Relaxed crystal structures

TaMoS (P4/nmm), relaxed in r2SCAN+rVV10:
{"group": "P4/nmm", "origin": 2, "cell": {"a": 3.215, "c": 9.881}, "sites": [["Ta", "2c", 0.25, 0.25, 0.0833], ["Mo", "2c", 0.75, 0.75, 0.251], ["S", "2c", 0.25, 0.25, 0.3568]]}

Ta3MoS2 (P4mm), relaxed in r2SCAN+rVV10:
{"group": "P4mm", "cell": {"a": 3.292, "c": 9.223}, "sites": [["S", "1a", 0, 0, 0.1345], ["Ta", "1b", 0.5, 0.5, 0.2436], ["Mo", "1a", 0, 0, 0.4181], ["Ta", "1b", 0.5, 0.5, 0.5781], ["Ta", "1a", 0, 0, 0.7668], ["S", "1b", 0.5, 0.5, 0.8677]]}

RuTa2S2 (I4/mmm), relaxed in PBE:
{"group": "I4/mmm", "cell": {"a": 3.176, "c": 15.133}, "sites": [["Ru", "2a", 0, 0, 0], ["Ta", "4e", 0, 0, 0.3833], ["S", "4e", 0, 0, 0.1907]]}

Ta2NbS6 (P63/mcm), relaxed in r2SCAN+rVV10:
{"group": "P6_3/mcm", "cell": {"a": 5.771, "c": 12.211}, "sites": [["Nb", "2a", 0, 0, 0.25], ["Ta", "4c", "1/3", "2/3", 0.25], ["S", "12k", 0.336, 0, 0.1224]]}

Ta2NbS6 (P63/mcm), relaxed in PBE:
{"group": "P6_3/mcm", "cell": {"a": 5.79, "c": 13.985}, "sites": [["Nb", "2a", 0, 0, 0.25], ["Ta", "4c", "1/3", "2/3", 0.25], ["S", "12k", 0.3348, 0, 0.1382]]}

Ta2NbS6 (P-31m), relaxed in r2SCAN+rVV10:
{"group": "P-31m", "cell": {"a": 5.837, "c": 5.942}, "sites": [["Nb", "1a", 0, 0, 0], ["Ta", "2c", "1/3", "2/3", 0], ["S", "6k", 0.3362, 0, 0.2562]]}
